Relaxed surfaces of TlV8Se14S2 (Pm)

Miller indices refer to the conventional cell with roughly a = 11.9 Å, b = 6.8 Å, c = 8.2 Å, beta = 106.6°. A slab's termination, or an adsorbate's site, needn't be the most stable one. Unless it was free, the lattice is the bulk crystal's, which may come from another functional.

A (001) slab (2 S, 14 Se, 1 Tl and 8 V atoms, net moment 9.6 μB), relaxed in r2SCAN with the first 16 atoms held:
25
Lattice="6.8416 0 0 0 11.9224 0 0 0 20.238" pbc="T T F"
Se 0 5.315 6.038
Se 3.421 11.233 6.044
Se 1.668 2.298 6.125
Se 5.173 2.298 6.125
Se 1.724 8.272 6.077
Se 5.117 8.272 6.077
S 3.421 5.27 6.462
S 0 11.204 6.494
V 1.864 0.305 7.643
V 4.977 0.305 7.643
V 3.421 3.157 7.554
V 1.623 6.36 7.622
V 5.219 6.36 7.622
V 0 9.081 7.636
V 0 3.531 7.708
V 3.421 9.265 7.693
Se 0 1.355 9.05
Se 1.762 4.341 9.172
Se 5.08 4.341 9.172
Se 3.421 7.301 9.152
Se 1.704 10.242 9.167
Se 5.137 10.242 9.167
Se 3.421 1.316 9.265
Se 0 7.269 9.281
Tl 0 3.145 11.398

A (001) slab (2 S, 14 Se, 1 Tl and 8 V atoms, net moment 9.4 μB), relaxed in r2SCAN with the first 9 atoms held:
25
Lattice="6.8416 0 0 0 11.9224 0 0 0 20.238" pbc="T T F"
Tl 0 3.14 6.339
Se 3.421 1.318 8.476
Se 0 7.264 8.457
Se 1.748 4.329 8.578
Se 5.093 4.329 8.578
Se 3.421 7.297 8.584
Se 1.701 10.246 8.576
Se 5.141 10.246 8.576
Se 0 1.371 8.703
V 1.85 0.219 10.077
V 4.991 0.218 10.076
V 0 3.542 10.052
V 1.615 6.405 10.103
V 5.227 6.406 10.103
V 3.42 9.196 10.121
V 3.421 3.104 10.203
V 0 9.433 10.166
S 3.421 5.255 11.194
S 0 11.306 11.434
Se 1.673 2.293 11.597
Se 5.169 2.293 11.597
Se 0 5.335 11.698
Se 1.694 8.285 11.659
Se 5.147 8.285 11.659
Se 3.421 11.221 11.706

A (001) slab (2 S, 14 Se, 1 Tl and 8 V atoms, net moment 9.4 μB), relaxed in r2SCAN with the first 9 atoms held:
25
Lattice="6.8416 0 0 0 11.9224 0 0 0 20.238" pbc="T T F"
Tl 0 3.14 6.339
Se 3.421 1.318 8.476
Se 0 7.264 8.457
Se 1.748 4.329 8.578
Se 5.093 4.329 8.578
Se 3.421 7.297 8.584
Se 1.701 10.246 8.576
Se 5.141 10.246 8.576
Se 0 1.371 8.703
V 0.004 3.547 10.045
V 1.861 0.182 10.062
V 4.997 0.284 10.103
V 1.585 6.423 10.11
V 5.22 6.353 10.098
V 3.496 9.151 10.114
V 3.388 3.112 10.212
V 6.767 9.466 10.175
S 3.393 5.26 11.201
S 6.833 11.317 11.445
Se 1.659 2.28 11.593
Se 5.16 2.31 11.61
Se 1.677 8.309 11.626
Se 6.831 5.337 11.704
Se 5.136 8.277 11.686
Se 3.404 11.222 11.699
